Relaxed structures from a DFT study of the aqueous equilibrium [Pb(H2O)6]²⁺ + C4H4O6²⁻ ⇌ [Pb(C4H4O6)(H2O)2] + 4 H2O; ligand, in any protonation state: L-tartrate

They can include metastable forms and fragments. Learned potentials proposed many of the starting structures.

A dissolved species (4 C, 10 H, 9 O and 1 Pb atoms, singlet), relaxed in B3LYP-D4 in a continuum of water:
24
pbc="F F F"
Pb 0.779 1.447 -1.47
O 0.048 0.748 0.715
C -1.086 0.213 0.969
O -2.19 0.776 0.816
C -1.054 -1.265 1.402
O 0.003 -1.552 2.294
C -0.959 -2.157 0.121
O -2.104 -2.013 -0.688
C 0.318 -1.773 -0.643
O 0.163 -1.116 -1.714
O 1.422 -2.048 -0.104
H -1.998 -1.508 1.909
H -0.878 -3.2 0.465
O 1.537 3.375 0.074
O 2.85 0.249 -0.427
O -1.63 2.513 -1.201
H 0.821 -1.654 1.77
H -1.833 -1.461 -1.446
H 1.431 3.092 0.998
H 2.484 3.568 -0.021
H 2.493 -0.672 -0.322
H 3.558 0.176 -1.087
H -1.979 1.968 -0.448
H -2.193 2.294 -1.961

A dissolved species (4 C, 6 H, 7 O and 1 Pb atoms, singlet), relaxed in B3LYP-D4 in a continuum of water:
18
pbc="F F F"
Pb -0.605 1.672 -1.736
O 0.208 1.744 0.496
C 1.013 0.864 0.97
O 1.358 0.796 2.158
C 1.536 -0.199 -0.011
O 1.583 0.386 -1.308
C 0.657 -1.482 -0.002
O 0.946 -2.241 1.148
C -0.861 -1.222 -0.105
O -1.284 -0.513 -1.082
O -1.585 -1.751 0.754
H 2.546 -0.499 0.305
H 0.937 -2.049 -0.91
O -2.766 2.171 -0.412
H 1.841 -0.277 -1.97
H 0.081 -2.428 1.564
H -2.651 1.904 0.516
H -2.957 3.123 -0.376

A dissolved species (4 C, 8 H, 8 O and 1 Pb atoms, singlet), relaxed in B3LYP-D4 in a continuum of water:
21
pbc="F F F"
Pb -1.963 2.648 -0.173
O -0.946 0.995 1.136
C 0.326 1.076 1.308
O 0.983 2.124 1.28
C 1.008 -0.279 1.504
O 2.272 -0.089 2.107
C 1.186 -1.03 0.151
O 1.936 -2.21 0.396
C -0.16 -1.385 -0.51
O -0.719 -2.43 -0.12
O -0.61 -0.603 -1.408
H 0.358 -0.897 2.148
H 1.781 -0.4 -0.525
O -2.979 0.555 -0.985
O -0.196 1.966 -1.736
H 2.725 -0.948 2.1
H 1.302 -2.894 0.678
H -2.195 -0.02 -1.214
H -3.474 0.678 -1.812
H -0.209 0.962 -1.671
H -0.427 2.181 -2.654

A dissolved species (4 C, 14 H, 11 O and 1 Pb atoms, singlet), relaxed in B3LYP-D4 in a continuum of water:
30
pbc="F F F"
Pb -0.449 2.059 0.603
O 0.004 -3.556 1.306
C -0.082 -2.33 1.088
O -1.174 -1.677 1.038
C 1.247 -1.585 0.847
O 1.087 -0.186 1.05
C 1.877 -1.894 -0.552
O 2.446 -3.188 -0.555
C 0.876 -1.759 -1.717
O 0.599 -0.592 -2.135
O 0.39 -2.82 -2.163
H 1.967 -1.978 1.581
H 2.683 -1.156 -0.692
O -3.018 2.603 0.891
O -1.513 0.313 -0.693
O -1.068 3.302 -1.623
O 1.358 1.828 -1.373
O -1.721 0.565 2.475
H -0.209 3.165 -2.061
H -3.162 2.023 1.661
H 2.258 1.874 -1.017
H -0.866 0.064 -1.396
H -1.245 0.611 3.319
H 1.218 0.875 -1.637
H 1.812 -3.755 -1.035
H -3.184 3.502 1.217
H -1.15 4.263 -1.517
H -1.455 -0.468 -0.072
H -1.499 -0.321 2.095
H 1.969 0.218 1.07

A dissolved species (4 C, 10 H, 9 O and 1 Pb atoms, singlet), relaxed in B3LYP-D4 in a continuum of water:
24
pbc="F F F"
Pb 0.967 -2.176 -0.339
O 1.431 0.121 -1.333
C 1.444 1.145 -0.585
O 2.283 1.378 0.32
C 0.301 2.155 -0.762
O 0.705 3.46 -0.398
C -0.956 1.74 0.069
O -2.065 2.533 -0.301
C -1.255 0.245 -0.085
O -0.55 -0.546 0.624
O -2.127 -0.1 -0.911
H 0.005 2.175 -1.821
H -0.732 1.944 1.126
O 0.024 -3.258 1.838
O -1.359 -2.622 -1.547
O 2.529 -1.103 1.45
H -1.247 -2.693 -2.508
H 2.572 -0.162 1.141
H -0.735 -2.717 2.112
H -2.525 2.063 -1.02
H 1.335 3.365 0.339
H 2.09 -1.07 2.315
H -1.786 -1.739 -1.393
H -0.349 -4.139 1.666

A dissolved species (4 C, 12 H, 10 O and 1 Pb atoms, singlet), relaxed in B3LYP-D4 in a continuum of water:
27
pbc="F F F"
Pb 0.599 -1.355 0.375
O -1.929 -1.085 -0.094
C -2.304 0.03 -0.588
O -3.46 0.487 -0.554
C -1.199 0.893 -1.239
O -0.108 0.099 -1.702
C -0.626 1.857 -0.2
O -0.107 1.096 0.896
C 0.482 2.76 -0.799
O 0.164 3.504 -1.748
O 1.619 2.674 -0.249
H -1.637 1.473 -2.063
H -1.439 2.51 0.156
O -0.546 -3.134 -1.486
O 2.818 0.211 -0.172
O 2.172 -0.42 2.493
O -1.046 -1.651 2.466
H 2.837 -0.146 1.835
H 2.444 1.12 -0.275
H -0.655 -4.044 -1.168
H -1.822 -1.55 1.882
H 2.598 -1.127 3.002
H -1.385 -2.686 -1.266
H 3.281 0.019 -1.001
H 0.746 1.52 1.124
H -1.088 -2.565 2.79
H -0.406 -0.489 -2.415

A dissolved species (4 C, 8 H, 8 O and 1 Pb atoms, singlet), relaxed in B3LYP-D4 in a continuum of water:
21
pbc="F F F"
Pb 1.314 -1.667 -0.429
O -2.987 -0.431 -0.949
C -1.757 -0.516 -0.784
O -1.044 -1.532 -1.089
C -1.027 0.676 -0.129
O 0.36 0.688 -0.451
C -1.134 0.658 1.415
O -2.418 1.08 1.811
C -0.796 -0.703 2.065
O 0.309 -1.257 1.757
O -1.621 -1.155 2.881
H -1.498 1.607 -0.477
H -0.369 1.371 1.774
O 3.122 0.028 0.491
O 1.572 -0.274 -2.753
H 0.49 0.885 -1.398
H -2.728 0.404 2.446
H 2.706 0.905 0.455
H 3.896 0.095 -0.091
H 2.488 -0.152 -3.052
H 1.121 -0.711 -3.494

A dissolved species (4 C, 10 H, 9 O and 1 Pb atoms, singlet), relaxed in B3LYP-D4 in a continuum of water:
24
pbc="F F F"
Pb 0.958 -0.508 -2.104
O 0.974 -0.048 0.274
C 0.293 -0.713 1.121
O 0.415 -1.935 1.355
C -0.801 0.058 1.867
O -1.115 -0.553 3.102
C -2.091 0.197 0.995
O -2.974 1.126 1.592
C -1.749 0.599 -0.446
O -1.758 1.823 -0.72
O -1.431 -0.335 -1.244
H -0.434 1.074 2.075
H -2.588 -0.784 0.983
O 1.284 -2.924 -1.022
O 0.619 2.083 -2.033
O 3.419 0.17 -1.519
H -0.295 2.146 -1.655
H 1.067 -2.7 -0.081
H 3.414 0.609 -0.653
H -2.751 2.001 1.225
H -1.008 -1.513 2.98
H 3.772 0.834 -2.133
H 2.231 -3.137 -1.023
H 0.55 2.43 -2.936

A dissolved species with 12 outer waters (4 C, 30 H, 19 O and 1 Pb atoms, singlet), relaxed in B3LYP-D4 in a continuum of water:
54
pbc="F F F"
Pb 0.282 0.659 -1.527
O 0.806 1.315 0.818
C 1.253 0.445 1.627
O 1.153 0.527 2.873
C 1.911 -0.81 1.026
O 2.229 -0.539 -0.325
C 1.004 -2.068 1.125
O 1.128 -2.685 2.386
C -0.476 -1.812 0.798
O -0.766 -1.118 -0.227
O -1.317 -2.344 1.552
H 2.825 -1.028 1.601
H 1.365 -2.758 0.34
O -1.967 1.693 -0.962
H 2.4 -1.361 -0.883
H 0.217 -2.889 2.675
H -2.342 1.452 -0.064
H -1.847 2.678 -0.928
O -3.069 1.145 1.393
H -3.373 0.208 1.363
H -2.448 1.22 2.153
O -3.872 -1.503 1.126
H -4.076 -1.623 0.186
H -2.962 -1.878 1.234
O 2.529 -2.379 -2.158
H 3.162 -1.848 -2.701
H 1.652 -2.214 -2.568
O -1.305 1.632 3.484
H -1.574 1.386 4.381
H -0.408 1.24 3.355
O 0.058 -1.539 -3.21
H 0.054 -1.287 -4.146
H -0.879 -1.783 -2.99
O -3.58 0.519 -2.84
H -3.019 1.029 -2.204
H -3.327 0.846 -3.716
O 2.538 -1.286 4.453
H 2.222 -2.023 3.896
H 2.114 -0.527 3.993
O -1.589 4.352 -0.547
H -1.1 4.186 0.301
H -0.948 4.793 -1.126
O -2.461 -1.948 -2.23
H -2.913 -1.115 -2.503
H -2.027 -1.709 -1.381
O 4.085 1.188 -1.41
H 3.625 2.01 -1.638
H 3.428 0.663 -0.9
O -0.247 3.665 1.72
H -0.814 3.335 2.442
H 0.186 2.836 1.397
O 4.295 -0.683 -3.443
H 3.945 -0.323 -4.272
H 4.241 0.061 -2.796

A dissolved species with 12 outer waters (4 C, 34 H, 21 O and 1 Pb atoms, singlet), relaxed in B3LYP-D4 in a continuum of water:
60
pbc="F F F"
Pb 0.429 0.64 -1.278
O -0.402 -0.173 0.87
C -1.562 -0.644 1.108
O -2.623 0.018 1.012
C -1.639 -2.141 1.444
O -0.581 -2.557 2.278
C -1.662 -2.957 0.107
O -2.833 -2.711 -0.633
C -0.372 -2.661 -0.673
O -0.463 -1.947 -1.719
O 0.705 -3.06 -0.167
H -2.583 -2.341 1.966
H -1.66 -4.019 0.395
O 1.262 2.527 0.201
O 2.354 -0.868 -0.37
O -2.044 1.505 -1.289
H 0.207 -2.709 1.719
H -2.691 -1.939 -1.204
H 1.235 2.182 1.133
H 2.227 2.648 0.007
H 1.899 -1.741 -0.275
H 2.951 -0.96 -1.159
H -2.448 1.049 -0.519
H -2.525 1.187 -2.1
O 3.978 2.546 -0.05
H 4.3 2.194 -0.894
H 3.989 1.776 0.57
O -1.167 3.883 -0.144
H -0.242 3.583 -0.019
H -1.554 3.174 -0.701
O 1.448 -2.078 -3.724
H 0.8 -2.037 -2.982
H 1.05 -1.55 -4.432
O -2.11 -1.81 -3.928
H -1.531 -1.916 -3.139
H -1.506 -1.83 -4.687
O -2.431 2.682 2.047
H -2.509 1.772 1.692
H -1.983 3.181 1.324
O 3.769 -1.127 -2.665
H 2.961 -1.433 -3.152
H 3.987 -0.265 -3.049
O -3.306 0.604 -3.492
H -2.869 -0.255 -3.723
H -3.158 1.18 -4.257
O -0.713 2.581 4.156
H -0.491 3.491 4.404
H -1.369 2.665 3.414
O 3.619 0.413 1.675
H 2.856 0.762 2.185
H 3.193 -0.147 0.979
O 5.437 -1.006 3.183
H 6.286 -0.563 3.042
H 4.792 -0.487 2.644
O 1.141 1.293 2.619
H 0.549 1.775 3.249
H 0.561 0.642 2.17
O -5.154 -0.998 1.452
H -4.24 -0.657 1.317
H -5.565 -0.366 2.06

A dissolved species with 12 outer waters (4 C, 38 H, 23 O and 1 Pb atoms, singlet), relaxed in B3LYP-D4 in a continuum of water:
66
pbc="F F F"
Pb 1.19 1.712 0.151
O 0.117 0.65 2.009
C -1.049 0.157 2.087
O -2.092 0.733 1.694
C -1.139 -1.259 2.695
O -0.359 -1.364 3.868
C -0.704 -2.326 1.655
O -1.62 -2.291 0.585
C 0.768 -2.133 1.217
O 1.026 -2.061 -0.018
O 1.629 -2.06 2.133
H -2.186 -1.459 2.961
H -0.741 -3.3 2.179
O 2.156 3.658 1.666
O 2.964 0.342 1.617
O -1.158 2.835 0.263
H 0.565 -1.523 3.577
H -1.325 -2.865 -0.156
H 2.379 3.216 2.523
H 1.352 4.216 1.813
H 2.641 -0.579 1.751
H 3.713 0.317 0.97
H -1.624 2.146 0.808
H -1.637 2.845 -0.606
O 2.918 -0.979 -1.786
H 2.354 -1.36 -1.078
H 2.289 -0.766 -2.503
O -0.224 0.021 -1.223
H 0.077 -0.823 -0.81
H 0.184 0.004 -2.122
O -4.704 0.097 2.05
H -5.179 0.93 1.912
H -3.745 0.337 1.996
O 4.209 3.449 -0.252
H 5.027 3.904 0
H 3.57 3.653 0.465
O -1.491 -1.904 -3.705
H -1.987 -2.265 -4.456
H -2.107 -1.287 -3.236
O -2.787 -0.084 -2.082
H -3.376 -0.533 -1.427
H -1.897 -0.07 -1.649
O -4.191 -1.506 -0.169
H -4.526 -0.928 0.554
H -3.345 -1.849 0.192
O -0.589 -3.583 -1.682
H 0.164 -3.09 -1.292
H -0.909 -3.024 -2.429
O 0.835 -0.426 -3.714
H 0.824 0.285 -4.372
H 0.04 -0.98 -3.901
O -0.261 4.92 1.809
H -0.33 5.77 1.349
H -0.685 4.261 1.208
O 4.701 0.666 -0.444
H 4.062 0.219 -1.047
H 4.497 1.628 -0.475
O -2.538 2.672 -2.087
H -2.774 1.713 -2.117
H -3.385 3.143 -2.068
O 2.873 2.039 3.742
H 3.753 2.203 4.114
H 3.006 1.345 3.05
O 0.076 -6.138 -2.476
H 0.839 -6.058 -3.068
H -0.133 -5.21 -2.211
